Relaxed point defects in HfZr4C5 (I4/mmm)

Each is one defect in a periodic cell, named by the atoms that it adds and removes. Nearby atoms may have rearranged, and its site needn't be the most stable one. Unless it was free, the lattice is the bulk crystal's, which may come from another functional.

One interstitial C atom (C46Hf9Zr36), relaxed in r2SCAN with the lattice free:
91
Lattice="-10.0118 0.0478 0 4.982 4.982 11.7537 -0.0957 20.0236 23.5074" pbc="T T T"
Zr -1.701 1.69 2.34
Zr -8.368 1.708 2.351
Zr -5.052 1.724 2.362
Zr -0.029 3.338 4.695
Zr -6.702 3.374 4.705
Zr -3.363 3.362 4.695
Zr -5.039 5.037 7.047
Zr -1.708 5.017 7.047
Zr -8.385 5.057 7.049
C -0.028 3.343 7.05
C -6.702 3.374 7.061
C -3.365 3.357 7.05
C -5.055 5.022 9.43
C -1.718 5.023 9.41
C 1.602 5.034 9.403
Zr -6.731 6.72 9.402
Zr -3.386 6.691 9.391
Zr -0.07 6.706 9.379
Hf -1.744 5.021 11.748
Hf -4.999 5.077 11.748
Hf 1.424 5.212 11.748
C -6.74 6.745 11.748
C -3.399 6.677 11.748
C -0.124 6.759 11.748
Hf -5.055 8.332 11.748
Hf -8.397 8.427 11.748
Hf -1.72 8.356 11.748
C -6.713 10.014 11.748
C -3.317 9.952 11.748
C -5.053 8.358 14.085
C -1.72 8.356 14.089
C 1.612 8.353 14.085
Zr -6.721 10.04 14.094
Zr -3.37 10.006 14.116
Zr -0.055 10.021 14.105
C -8.398 11.738 14.066
C -5.043 11.678 14.092
C -1.723 11.688 14.085
C 3.278 10 16.445
Zr -5.067 11.703 16.446
Zr -1.732 11.695 16.449
Zr 1.599 11.675 16.449
C -6.75 13.386 16.435
C -3.412 13.369 16.445
C -0.076 13.355 16.445
C -3.393 10.028 16.454
C -0.057 10.019 16.451
C -5.078 11.713 18.795
C -1.737 11.693 18.804
C 1.599 11.675 18.798
Zr -0.077 13.35 18.801
Zr -6.75 13.386 18.791
Zr -3.411 13.374 18.801
C -5.087 15.049 18.798
C -1.751 15.03 18.804
C -8.422 15.058 18.795
Zr 1.612 14.988 21.133
Zr -5.085 15.051 21.145
C -0.071 13.34 21.164
C 3.262 13.338 21.16
C -3.418 13.383 21.164
Zr -1.739 15.022 21.156
C -6.753 16.718 21.164
C -3.416 16.72 21.184
C -0.061 16.66 21.157
C -5.071 15.065 23.502
Hf 0.118 16.482 23.502
Hf -6.726 16.72 23.502
Hf -3.471 16.664 23.502
C -1.327 17.926 23.502
C -8.409 18.378 23.502
C -5.139 18.405 23.502
C -2.209 18.809 23.502
Zr 1.578 18.339 25.847
Zr -5.114 18.396 25.847
C -0.12 20.015 25.819
C -6.795 20.065 25.839
C -3.476 20.075 25.846
Zr -1.768 18.368 25.906
Zr -0.105 20.03 28.203
Zr 3.226 20.011 28.202
Zr -3.451 20.051 28.2
C -5.126 21.725 28.208
C -1.785 21.705 28.199
C 1.551 21.686 28.205
Zr -5.115 21.714 30.557
Zr -1.78 21.707 30.554
Zr 1.551 21.687 30.554
Zr 3.214 23.35 32.851
Zr -3.452 23.369 32.91
Zr -0.132 23.378 32.91
